Relaxed structures from a DFT study of N on Se's site in free-standing monolayer InSe

They can include metastable forms and reference structures, such as a clean host or a free molecule. Learned potentials proposed many of the starting structures, and made any amorphous part.

A slab (In72NSe71, charge -1), relaxed in r2SCAN+rVV10:
144
Lattice="24.0428 0 0 -12.0214 20.8217 0 0 0 21" pbc="T T F"
Se 0.001 2.313 7.789
Se 4.001 2.313 7.828
Se 20.043 2.313 7.827
Se -1.999 5.778 7.828
Se 2.001 5.778 7.828
Se -10.02 19.671 7.828
Se 10.021 19.671 7.827
Se 8.01 2.318 7.873
Se 12.022 2.319 7.88
Se 16.034 2.318 7.872
Se 6.006 5.781 7.87
Se 10.017 5.785 7.882
Se 14.027 5.785 7.882
Se 18.038 5.781 7.871
Se -4.008 9.247 7.872
Se 4.009 9.247 7.873
Se 0.001 9.256 7.853
Se 8.015 9.252 7.882
Se 12.022 9.254 7.887
Se 16.029 9.252 7.882
Se -6.015 12.721 7.88
Se -2.004 12.724 7.867
Se 2.006 12.724 7.867
Se 6.016 12.722 7.88
Se 10.02 12.725 7.882
Se 14.024 12.725 7.882
Se -8.02 16.196 7.872
Se -4.007 16.193 7.867
Se 0.001 16.195 7.87
Se 4.009 16.193 7.867
Se 8.022 16.197 7.872
Se 12.022 16.2 7.87
Se -6.008 19.664 7.851
Se -2.002 19.666 7.867
Se 2.003 19.667 7.867
Se 6.009 19.664 7.852
In 3.99 0.011 9.114
In 8.004 -0.001 9.136
In 12.022 0 9.143
In 16.04 0 9.136
In 20.055 0.011 9.114
In 5.974 3.455 9.135
In 18.072 3.454 9.135
In -3.974 6.915 9.135
In 0.001 6.919 9.115
In 3.975 6.915 9.135
In -1.997 10.402 9.136
In 1.998 10.402 9.136
In -4.006 13.881 9.143
In 0.001 13.878 9.141
In 4.008 13.881 9.143
In -10.023 17.391 9.136
In -6.015 17.361 9.136
In -2.006 17.353 9.141
In 2.007 17.353 9.141
In 6.017 17.361 9.136
In 10.024 17.392 9.135
In 0 0.031 9.155
In -1.976 3.454 9.155
In 1.977 3.455 9.155
In 10.009 3.467 9.153
In 14.036 3.467 9.153
In 7.999 6.932 9.152
In 12.022 6.937 9.158
In 16.044 6.932 9.152
In -6.002 10.404 9.153
In 6.003 10.404 9.153
In 10.015 10.413 9.157
In 14.029 10.413 9.157
In -8.015 13.891 9.153
In 8.017 13.892 9.153
In 12.022 13.899 9.152
In 3.984 0.014 11.905
In 7.999 0.002 11.92
In 12.022 0.001 11.927
In 16.045 0.003 11.92
In 20.061 0.014 11.904
In 0.001 0.325 11.95
In 1.723 3.308 11.949
In 5.92 3.453 11.921
In 9.996 3.465 11.937
In 14.049 3.465 11.937
In 18.124 3.453 11.921
In -3.945 6.871 11.921
In 0 6.913 11.905
In 3.947 6.871 11.922
In 7.991 6.927 11.936
In 12.022 6.935 11.942
In 16.053 6.927 11.936
In -5.994 10.394 11.937
In -1.997 10.396 11.92
In 1.998 10.396 11.92
In 5.995 10.394 11.937
In 10.013 10.414 11.941
In 14.031 10.414 11.941
In -8.02 13.904 11.937
In -4.007 13.881 11.927
In 0.001 13.875 11.926
In 4.008 13.881 11.927
In 8.021 13.904 11.937
In 12.022 13.909 11.935
In -10.047 17.44 11.922
In -6.02 17.365 11.92
In -2.008 17.355 11.926
In 2.009 17.355 11.926
In 6.021 17.365 11.92
In 10.048 17.44 11.922
In -1.721 3.308 11.95
N 0.001 2.313 12.644
Se 3.908 2.312 13.174
Se 7.97 2.318 13.186
Se 12.022 2.316 13.199
Se 16.074 2.318 13.187
Se 20.137 2.312 13.174
Se -1.952 5.698 13.175
Se 1.952 5.698 13.175
Se 5.985 5.769 13.198
Se 10.009 5.782 13.209
Se 14.035 5.782 13.209
Se 18.059 5.769 13.197
Se -3.988 9.214 13.187
Se 0 9.238 13.19
Se 3.989 9.214 13.186
Se 8.008 9.248 13.209
Se 16.035 9.248 13.209
Se 12.022 9.255 13.211
Se -6.012 12.723 13.199
Se -2.004 12.717 13.197
Se 2.005 12.717 13.197
Se 6.013 12.724 13.199
Se 10.021 12.734 13.209
Se 14.023 12.734 13.209
Se -8.039 16.231 13.186
Se -4.014 16.198 13.197
Se 0.001 16.195 13.196
Se 4.015 16.198 13.197
Se 8.041 16.231 13.187
Se 12.022 16.224 13.198
Se -6.024 19.673 13.19
Se -2.009 19.67 13.197
Se 2.011 19.67 13.197
Se 6.026 19.673 13.189
Se -10.066 19.753 13.174
Se 10.067 19.753 13.175

A slab (In72NSe71, charge -1), relaxed in HSE06:
144
Lattice="24.2335 0 0 -12.1167 20.9868 0 0 0 21" pbc="T T F"
Se 0 2.332 7.795
Se 10.099 19.825 7.85
Se 4.034 2.33 7.852
Se 8.074 2.335 7.898
Se 12.117 2.336 7.902
Se 16.16 2.335 7.896
Se 20.2 2.33 7.851
Se -2.016 5.826 7.85
Se 2.016 5.826 7.851
Se 6.054 5.827 7.895
Se 10.096 5.83 7.906
Se 14.138 5.83 7.905
Se 18.18 5.827 7.894
Se -4.04 9.322 7.897
Se 0 9.332 7.875
Se 4.04 9.322 7.897
Se 8.078 9.326 7.906
Se 12.117 9.327 7.91
Se 16.156 9.326 7.905
Se -6.062 12.823 7.902
Se -2.021 12.826 7.89
Se 2.021 12.826 7.89
Se 6.062 12.823 7.902
Se 10.099 12.826 7.905
Se 14.135 12.826 7.905
Se -8.083 16.325 7.897
Se -4.039 16.321 7.89
Se 0 16.323 7.893
Se 4.039 16.321 7.889
Se 8.083 16.324 7.897
Se 12.117 16.329 7.894
Se -10.098 19.826 7.851
Se -6.054 19.819 7.876
Se -2.018 19.821 7.89
Se 2.018 19.821 7.889
Se 6.054 19.818 7.875
In 4.023 0.009 9.118
In 8.069 -0.002 9.139
In 12.117 -0.001 9.146
In 16.165 -0.002 9.138
In 20.211 0.009 9.116
In 6.022 3.482 9.139
In 18.212 3.482 9.137
In -4.006 6.971 9.137
In 0 6.977 9.116
In 4.007 6.971 9.138
In -2.013 10.486 9.138
In 2.014 10.486 9.138
In -4.038 13.992 9.146
In 0 13.988 9.143
In 4.038 13.992 9.145
In -10.102 17.529 9.138
In -6.062 17.498 9.139
In -2.022 17.49 9.143
In 2.022 17.491 9.143
In 6.062 17.498 9.138
In 10.102 17.529 9.137
In 0 0.036 9.151
In -1.987 3.48 9.15
In 1.988 3.48 9.15
In 10.089 3.494 9.155
In 14.145 3.494 9.154
In 8.063 6.987 9.154
In 12.117 6.992 9.159
In 16.17 6.987 9.153
In -6.051 10.488 9.154
In 6.051 10.488 9.155
In 10.094 10.495 9.159
In 14.14 10.495 9.159
In -8.079 14.001 9.155
In 8.079 14.001 9.155
In 12.117 14.008 9.153
In 4.012 0.015 11.922
In 8.061 0.002 11.938
In 12.117 0 11.944
In 16.173 0.002 11.936
In 20.222 0.015 11.921
In 5.965 3.478 11.939
In 18.269 3.478 11.937
In -3.975 6.924 11.937
In 3.975 6.924 11.938
In 0 6.965 11.921
In -2.012 10.477 11.936
In 2.013 10.477 11.937
In -4.039 13.991 11.944
In 0 13.985 11.942
In 4.039 13.991 11.944
In -6.068 17.503 11.937
In -2.025 17.492 11.942
In 2.025 17.492 11.942
In 6.069 17.503 11.936
In -10.127 17.58 11.938
In 10.127 17.58 11.937
In 0 0.335 11.96
In -1.729 3.33 11.96
In 1.73 3.33 11.959
In 10.075 3.491 11.954
In 14.159 3.491 11.953
In 8.053 6.981 11.952
In 12.117 6.989 11.957
In 16.181 6.981 11.951
In -6.041 10.477 11.953
In 6.042 10.477 11.953
In 10.092 10.497 11.958
In 14.142 10.497 11.957
In -8.084 14.014 11.953
In 8.084 14.014 11.953
In 12.117 14.02 11.952
N 0 2.332 12.608
Se 3.935 2.33 13.169
Se 8.034 2.335 13.182
Se 12.117 2.334 13.194
Se 16.2 2.336 13.18
Se 20.298 2.33 13.167
Se -1.966 5.741 13.168
Se 1.966 5.741 13.168
Se 6.031 5.814 13.192
Se 10.088 5.827 13.203
Se 14.146 5.827 13.203
Se 18.203 5.813 13.191
Se -4.02 9.287 13.18
Se 0 9.309 13.184
Se 4.02 9.287 13.181
Se 8.071 9.32 13.203
Se 12.117 9.327 13.205
Se 16.163 9.32 13.203
Se -6.06 12.824 13.194
Se -2.02 12.817 13.191
Se 2.021 12.817 13.192
Se 6.06 12.824 13.194
Se 10.1 12.835 13.203
Se 14.134 12.835 13.203
Se -4.046 16.326 13.192
Se 0 16.323 13.19
Se 4.047 16.326 13.191
Se -8.103 16.359 13.181
Se 8.104 16.36 13.18
Se 12.117 16.355 13.191
Se -6.074 19.83 13.185
Se -2.026 19.826 13.192
Se 2.026 19.826 13.191
Se 6.074 19.83 13.184
Se -10.147 19.911 13.169
Se 10.147 19.911 13.168

A slab (In72NSe71, charge -2, net moment 1 μB), relaxed in r2SCAN+rVV10:
144
Lattice="24.0428 0 0 -12.0214 20.8217 0 0 0 21" pbc="T T F"
Se 0.002 2.314 7.786
Se 4.003 2.314 7.821
Se 20.045 2.314 7.82
Se -1.998 5.778 7.817
Se 2.002 5.78 7.82
Se 0.002 9.257 7.847
Se -10.019 19.672 7.818
Se -6.008 19.665 7.848
Se 6.01 19.665 7.847
Se 10.023 19.672 7.82
Se 8.011 2.32 7.87
Se 12.023 2.32 7.876
Se 16.035 2.319 7.868
Se 6.008 5.782 7.865
Se 10.018 5.786 7.879
Se 14.028 5.785 7.878
Se 18.039 5.782 7.865
Se -4.007 9.248 7.869
Se 4.011 9.248 7.87
Se 8.016 9.252 7.88
Se 12.023 9.255 7.884
Se 16.029 9.253 7.877
Se -6.013 12.723 7.875
Se -2.003 12.726 7.861
Se 2.007 12.725 7.862
Se 6.017 12.722 7.877
Se 10.021 12.726 7.878
Se 14.025 12.726 7.878
Se -8.019 16.197 7.869
Se -4.006 16.194 7.861
Se 0.002 16.195 7.866
Se 4.01 16.194 7.863
Se 8.023 16.197 7.869
Se 12.023 16.201 7.866
Se -2.001 19.667 7.862
Se 2.004 19.667 7.862
In 0.002 0.029 9.15
In 3.989 0.011 9.108
In 8.006 0 9.132
In 12.023 0.001 9.141
In 16.04 0 9.132
In 20.056 0.011 9.107
In 1.98 3.457 9.15
In 5.975 3.456 9.132
In 18.072 3.456 9.13
In -3.972 6.915 9.13
In 0.001 6.919 9.107
In 3.977 6.916 9.131
In 8.001 6.932 9.15
In 16.044 6.933 9.147
In -6.003 10.405 9.149
In -1.997 10.404 9.131
In 2 10.403 9.132
In -8.015 13.891 9.15
In -4.005 13.882 9.14
In 0.002 13.878 9.137
In 4.009 13.882 9.141
In 12.023 13.898 9.148
In -10.022 17.394 9.131
In -6.013 17.361 9.132
In -2.005 17.354 9.137
In 2.009 17.354 9.138
In 6.017 17.361 9.132
In 10.025 17.393 9.131
In -1.976 3.458 9.15
In 10.01 3.468 9.152
In 14.036 3.468 9.151
In 12.023 6.937 9.156
In 6.006 10.405 9.152
In 10.016 10.414 9.156
In 14.03 10.414 9.155
In 8.018 13.891 9.151
In 3.982 0.016 11.901
In 8 0.004 11.919
In 12.023 0.002 11.928
In 16.047 0.004 11.919
In 20.063 0.016 11.9
In 0.002 0.327 11.947
In -1.72 3.308 11.947
In 1.723 3.308 11.947
In 5.921 3.452 11.921
In 9.997 3.465 11.939
In 14.05 3.465 11.938
In 18.125 3.452 11.919
In -3.941 6.87 11.919
In 0.001 6.911 11.899
In 3.947 6.871 11.92
In 7.992 6.927 11.937
In 12.024 6.936 11.944
In 16.053 6.928 11.935
In -5.993 10.395 11.937
In -1.997 10.397 11.918
In 2 10.396 11.919
In 5.996 10.395 11.939
In 10.015 10.415 11.944
In 14.032 10.415 11.943
In -8.019 13.904 11.938
In -4.006 13.881 11.927
In 0.002 13.875 11.926
In 4.01 13.881 11.928
In 8.022 13.905 11.939
In 12.023 13.908 11.935
In -10.045 17.443 11.92
In -6.019 17.364 11.919
In -2.007 17.355 11.926
In 2.011 17.355 11.926
In 6.024 17.365 11.919
In 10.049 17.442 11.919
N 0.002 2.314 12.643
Se 3.907 2.312 13.173
Se 7.971 2.318 13.187
Se 12.024 2.316 13.202
Se 16.076 2.319 13.187
Se 20.139 2.312 13.172
Se -1.949 5.697 13.174
Se 1.952 5.698 13.172
Se 5.985 5.769 13.197
Se 10.01 5.782 13.211
Se 14.037 5.782 13.21
Se 18.061 5.769 13.194
Se -3.986 9.212 13.184
Se 0.001 9.235 13.186
Se 3.989 9.213 13.187
Se 8.009 9.247 13.211
Se 16.037 9.248 13.211
Se 12.024 9.255 13.214
Se -6.011 12.724 13.2
Se -2.004 12.716 13.197
Se 2.007 12.716 13.197
Se 6.015 12.724 13.202
Se 10.023 12.735 13.211
Se 14.024 12.735 13.211
Se -8.039 16.233 13.186
Se -4.014 16.198 13.197
Se 0.002 16.195 13.196
Se 4.018 16.199 13.197
Se 8.043 16.234 13.187
Se 12.024 16.227 13.194
Se -6.027 19.675 13.187
Se -2.009 19.671 13.197
Se 2.013 19.672 13.197
Se 6.03 19.676 13.187
Se -10.066 19.756 13.174
Se 10.069 19.756 13.172

A slab (In72NSe71, charge +2, net moment 1 μB), relaxed in HSE06:
144
Lattice="24.2335 0 0 -12.1167 20.9868 0 0 0 21" pbc="T T F"
Se 0.001 2.524 7.695
Se 4.081 2.335 7.866
Se 20.153 2.336 7.862
Se 6.082 5.837 7.931
Se 18.151 5.838 7.929
Se -4.061 9.349 7.939
Se 4.061 9.349 7.939
Se -2.026 12.858 7.94
Se 2.025 12.858 7.939
Se 12.118 16.297 7.939
Se -9.948 19.739 7.866
Se 9.948 19.738 7.86
Se -6.041 19.821 7.944
Se -2.012 19.825 7.948
Se 2.011 19.825 7.946
Se 6.041 19.821 7.939
In 0 0.029 8.024
Se 8.089 2.34 7.956
Se 12.116 2.34 7.962
Se 16.144 2.341 7.954
Se -2.051 5.836 7.991
Se 2.051 5.836 7.992
Se 10.104 5.835 7.965
Se 14.13 5.836 7.964
Se 8.086 9.333 7.966
Se 12.117 9.33 7.972
Se 16.148 9.333 7.966
Se 0 9.375 8.032
Se -6.064 12.837 7.965
Se 6.064 12.836 7.963
Se 10.097 12.821 7.97
Se 14.138 12.821 7.971
Se -8.085 16.326 7.978
Se -4.043 16.335 7.954
Se -0.001 16.334 7.958
Se 4.042 16.335 7.951
Se 8.085 16.325 7.974
In 0 7.005 9.118
In 8.104 0.008 9.206
In 12.117 0.008 9.214
In 16.129 0.008 9.203
In 4.127 0.065 9.198
In 20.107 0.065 9.192
In 2.092 3.458 9.169
In 6.08 3.515 9.192
In 10.108 3.508 9.223
In 14.126 3.508 9.222
In 18.153 3.515 9.189
In 22.141 3.458 9.168
In 4.108 7.033 9.195
In 8.096 7.002 9.218
In 12.117 7 9.229
In 16.137 7.003 9.218
In 20.126 7.033 9.194
In 6.081 10.509 9.221
In 10.103 10.487 9.231
In 14.131 10.487 9.232
In 18.152 10.509 9.222
In -2.08 10.552 9.2
In 2.08 10.552 9.201
In -4.046 14.011 9.216
In 0 14.008 9.21
In 4.046 14.011 9.213
In 8.08 13.98 9.228
In 12.117 13.954 9.228
In 16.154 13.98 9.231
In 10.12 17.413 9.227
In 14.113 17.413 9.231
In -6.048 17.495 9.217
In -2.019 17.501 9.213
In 2.019 17.501 9.211
In 6.048 17.494 9.212
In 4.079 0.037 11.999
In 8.09 0.01 12.007
In 12.117 0.009 12.015
In 16.144 0.01 12.003
In 20.155 0.037 11.992
In -1.798 3.272 11.951
In 1.798 3.273 11.952
In 6.009 3.503 11.999
In 10.09 3.504 12.025
In 14.144 3.503 12.024
In 18.225 3.502 11.996
In 0 6.986 12.024
In 4.068 6.976 11.991
In 8.082 6.992 12.022
In 12.117 6.994 12.031
In 16.151 6.992 12.021
In 20.166 6.976 11.989
In -2.077 10.539 11.997
In 2.078 10.539 11.998
In 6.069 10.492 12.024
In 10.099 10.485 12.033
In 14.134 10.485 12.034
In 18.165 10.492 12.025
In -4.046 14.008 12.018
In 0 14.003 12.011
In 4.046 14.008 12.016
In 8.083 13.989 12.03
In 12.117 13.964 12.034
In 16.15 13.989 12.033
In -6.054 17.498 12.013
In -2.021 17.502 12.014
In 2.022 17.502 12.012
In 6.054 17.498 12.008
In 10.137 17.471 12.025
In 14.096 17.472 12.029
N 0 2.297 12.484
In 0 0.33 12.885
Se -1.992 5.705 13.086
Se 1.992 5.706 13.088
Se 0 9.339 13.143
Se 3.933 2.343 13.232
Se 16.202 2.342 13.248
Se 20.3 2.342 13.228
Se 8.033 2.342 13.25
Se 12.117 2.337 13.272
Se 6.047 5.816 13.272
Se 10.091 5.83 13.283
Se 14.143 5.83 13.283
Se 18.187 5.815 13.271
Se -4.031 9.297 13.259
Se 4.032 9.298 13.259
Se 8.073 9.32 13.282
Se 12.117 9.325 13.29
Se 16.161 9.32 13.282
Se -6.056 12.829 13.277
Se -2.022 12.839 13.275
Se 2.023 12.84 13.274
Se 6.056 12.829 13.275
Se 10.095 12.824 13.289
Se 14.138 12.824 13.29
Se -4.045 16.336 13.273
Se 0.001 16.331 13.263
Se 4.047 16.337 13.27
Se 12.116 16.315 13.305
Se -8.096 16.354 13.261
Se 8.096 16.354 13.257
Se -10.049 19.843 13.297
Se -6.065 19.836 13.258
Se -2.022 19.832 13.271
Se 2.024 19.831 13.27
Se 6.066 19.836 13.253
Se 10.049 19.843 13.292

A slab (In72NSe71, charge +2, net moment 1 μB), relaxed in HSE06:
144
Lattice="24.2335 0 0 -12.1167 20.9868 0 0 0 21" pbc="T T F"
Se 0.059 2.284 7.486
Se -10.022 19.69 7.604
Se 4.16 2.293 7.69
Se 2.017 5.979 7.723
Se 9.987 19.743 7.739
Se -5.981 19.749 7.773
Se 6.094 5.886 7.949
Se 4.042 9.381 7.929
Se 8.096 9.353 7.946
Se -8.048 16.246 7.873
Se -3.999 16.271 7.918
Se 8.047 16.298 7.936
Se 12.107 16.269 7.862
Se -1.946 19.792 7.911
Se 8.176 2.317 7.982
Se 12.219 2.333 7.988
Se 10.158 5.849 7.962
Se -0.019 9.338 7.958
Se 12.147 9.318 7.994
Se -6.027 12.749 7.996
Se -2.013 12.781 8.001
Se 2.016 12.831 7.965
Se 6.058 12.826 7.96
Se 10.097 12.81 7.953
Se 14.154 12.782 7.961
Se 0.023 16.306 7.962
Se 4.035 16.32 7.963
Se 2.064 19.832 8
Se 6.043 19.825 7.954
Se 16.297 2.347 8.099
Se 14.207 5.819 8.052
Se 18.254 5.784 8.115
Se -3.989 9.202 8.101
Se 16.198 9.28 8.054
Se 20.457 2.366 8.438
Se -1.926 5.571 8.443
In 2.076 3.53 8.672
In 12.16 20.885 8.687
In -8.059 20.894 8.911
In 6.088 3.497 9.005
In 4.004 7.043 9.113
In -6.039 17.441 9.11
In 14.15 17.445 9.052
In 10.103 17.465 9.103
In -4.007 20.892 9.104
In 10.21 3.524 9.199
In 8.147 7.042 9.192
In 0.1 7.051 9.233
In 2.009 10.51 9.211
In 6.069 10.507 9.215
In 10.119 10.498 9.228
In 16.175 13.95 9.202
In -4.029 13.967 9.231
In 0.001 13.984 9.233
In 4.04 13.991 9.218
In 8.081 13.981 9.213
In 12.128 13.969 9.184
In -2.004 17.46 9.191
In 2.027 17.481 9.232
In 6.051 17.483 9.209
In 8.094 20.851 9.231
In 0.03 20.975 9.227
In 14.219 3.491 9.299
In 12.17 7.006 9.26
In 16.209 6.974 9.337
In -6.019 10.446 9.301
In -2.003 10.478 9.295
In 14.162 10.48 9.261
In 4.071 20.972 9.291
In -1.445 3.147 9.421
In 18.253 3.513 9.442
In 20.217 6.926 9.442
In 24.038 0.29 11.441
N -0.519 2.623 11.413
In 1.594 3.551 11.418
In -8.171 20.966 11.701
In 5.894 3.509 11.887
In 3.93 6.97 11.913
In -6.101 17.503 11.909
In 10.122 17.565 11.909
In 14.056 17.614 11.853
In -4.088 20.921 11.905
In 10.106 3.527 11.999
In 8.091 7.032 11.989
In 0.036 7.093 12.025
In 1.999 10.513 12.018
In 6.042 10.487 12.016
In 10.095 10.514 12.031
In -4.062 14.015 12.031
In -0.013 14.001 12.035
In 4.035 13.994 12.018
In 8.084 14.014 12.013
In 12.111 14.025 11.986
In 16.121 14.044 12.003
In -2.045 17.485 11.993
In 2.006 17.485 12.033
In 6.042 17.49 12.014
In 8.025 20.887 12.02
In -0.026 20.98 12.026
In 14.126 3.496 12.103
In 12.119 7.016 12.062
In 16.141 7.013 12.146
In -6.07 10.525 12.105
In -2.026 10.514 12.097
In 14.128 10.521 12.062
In 4.028 20.974 12.093
In 18.108 3.562 12.223
In 20.102 7.029 12.223
In -1.976 3.464 12.66
Se 3.685 2.377 12.763
Se -10.328 20.092 12.888
Se 7.948 2.335 13.029
Se 1.926 5.602 13.081
Se 5.99 5.815 13.102
Se -6.2 19.884 13.093
Se 10.253 20 13.073
Se 4 9.26 13.227
Se -8.171 16.448 13.155
Se -4.103 16.378 13.233
Se 8.129 16.392 13.214
Se 12.119 16.406 13.173
Se -2.091 19.835 13.234
Se 12.061 2.324 13.296
Se 10.061 5.833 13.272
Se 8.062 9.328 13.276
Se 12.101 9.346 13.307
Se 2.017 12.829 13.28
Se 6.06 12.825 13.264
Se -6.098 12.892 13.294
Se -2.04 12.862 13.306
Se 10.105 12.858 13.265
Se 14.117 12.878 13.273
Se -0.032 16.34 13.276
Se 4.036 16.322 13.279
Se 1.98 19.816 13.302
Se 6.045 19.792 13.35
Se 20.155 2.231 13.4
Se 16.119 2.303 13.402
Se 14.104 5.83 13.354
Se -1.96 5.905 13.403
Se -4.04 9.377 13.404
Se 0.013 9.353 13.351
Se 16.136 9.363 13.354
Se 18.129 5.857 13.514

A slab (In72NSe71, charge +1, net moment 2 μB), relaxed in HSE06:
144
Lattice="24.2335 0 0 -12.1167 20.9868 0 0 0 21" pbc="T T F"
Se 4.073 2.339 7.838
Se 0.016 2.361 7.751
Se 8.087 2.335 7.92
Se 12.117 2.335 7.932
Se 16.15 2.332 7.926
Se 20.172 2.329 7.884
Se -2.02 5.838 7.947
Se 2.035 5.849 7.871
Se 6.073 5.837 7.908
Se 10.101 5.831 7.933
Se 14.132 5.83 7.935
Se 18.161 5.834 7.921
Se -4.043 9.334 7.92
Se 4.045 9.334 7.918
Se 8.08 9.328 7.934
Se 12.116 9.326 7.942
Se 16.153 9.328 7.937
Se 0.002 9.352 7.888
Se -6.059 12.822 7.931
Se -2.02 12.83 7.918
Se 2.021 12.832 7.916
Se 6.06 12.823 7.93
Se 10.093 12.818 7.934
Se 14.138 12.818 7.935
Se -8.066 16.312 7.924
Se -4.032 16.318 7.919
Se 0 16.322 7.921
Se 4.034 16.319 7.921
Se 8.067 16.315 7.924
Se 12.114 16.306 7.933
Se -6.028 19.81 7.882
Se -2.01 19.819 7.916
Se 2.012 19.819 7.92
Se 6.029 19.808 7.881
Se 10.07 19.816 7.948
Se -10.076 19.822 7.98
In -0.013 0.072 9.029
In 4.118 0.039 9.129
In 20.123 0.004 9.145
In -1.999 3.459 9.067
In 2.039 3.495 9.066
In 0.033 7.03 9.131
In 8.095 0 9.164
In 12.116 0.002 9.18
In 6.064 3.507 9.154
In 10.101 3.501 9.188
In 14.131 3.499 9.19
In 18.163 3.504 9.167
In 4.053 7 9.156
In 8.084 6.997 9.185
In 12.114 6.994 9.196
In 16.142 6.999 9.189
In 20.169 7.011 9.166
In -2.015 10.5 9.166
In 2.023 10.502 9.164
In 6.06 10.492 9.187
In 10.095 10.486 9.195
In 14.134 10.487 9.196
In 18.172 10.494 9.189
In -4.036 13.99 9.18
In 0.002 13.992 9.176
In 4.037 13.989 9.18
In 8.073 13.98 9.189
In 12.115 13.961 9.189
In 16.16 13.976 9.19
In 14.147 17.448 9.162
In -6.04 17.492 9.167
In -2.014 17.49 9.176
In 2.015 17.488 9.177
In 6.042 17.49 9.169
In 10.085 17.457 9.166
In 4.026 20.981 9.169
In 4.094 0.039 11.923
In 20.143 0.012 11.932
In -0.013 0.25 11.946
In -1.837 3.375 11.925
In 1.848 3.394 11.873
In 0.025 7.012 11.93
In 8.081 0.003 11.965
In 12.115 0.003 11.98
In 6.006 3.502 11.956
In 10.083 3.498 11.989
In 14.142 3.497 11.991
In 18.212 3.501 11.968
In 4.021 6.953 11.956
In 8.071 6.989 11.985
In 12.113 6.99 11.996
In 16.151 6.993 11.99
In 20.195 6.969 11.966
In -6.054 10.483 11.99
In -2.014 10.49 11.966
In 2.02 10.491 11.965
In 6.05 10.479 11.987
In 10.092 10.486 11.996
In 14.136 10.487 11.997
In -4.037 13.99 11.979
In 0.001 13.989 11.976
In 4.038 13.988 11.979
In 8.077 13.99 11.99
In 12.114 13.969 11.988
In 16.155 13.988 11.99
In -6.05 17.498 11.966
In -2.018 17.491 11.976
In 2.017 17.49 11.977
In 6.05 17.497 11.97
In 10.106 17.498 11.968
In 14.123 17.489 11.966
In 4.037 20.984 11.971
N 0.006 2.351 12.346
Se -1.968 5.736 13.103
Se 1.974 5.723 13.144
Se -10.145 19.919 13.059
Se 10.142 19.914 13.1
Se 3.924 2.348 13.168
Se 8.031 2.335 13.212
Se 12.113 2.332 13.237
Se 16.193 2.331 13.219
Se 20.299 2.339 13.164
Se 6.038 5.817 13.225
Se 10.088 5.826 13.246
Se 14.139 5.825 13.248
Se 18.188 5.819 13.231
Se -4.019 9.297 13.221
Se 0.002 9.311 13.217
Se 4.018 9.287 13.214
Se 8.069 9.319 13.244
Se 12.115 9.325 13.249
Se 16.161 9.322 13.246
Se -6.056 12.823 13.238
Se -2.019 12.816 13.228
Se 2.019 12.816 13.229
Se 6.055 12.821 13.236
Se 10.093 12.827 13.248
Se 14.137 12.828 13.248
Se -4.045 16.327 13.228
Se -0.001 16.322 13.23
Se 4.043 16.326 13.228
Se 12.114 16.334 13.217
Se -8.087 16.351 13.217
Se 8.087 16.352 13.221
Se -6.068 19.832 13.22
Se -2.026 19.825 13.23
Se 2.023 19.824 13.23
Se 6.064 19.827 13.236
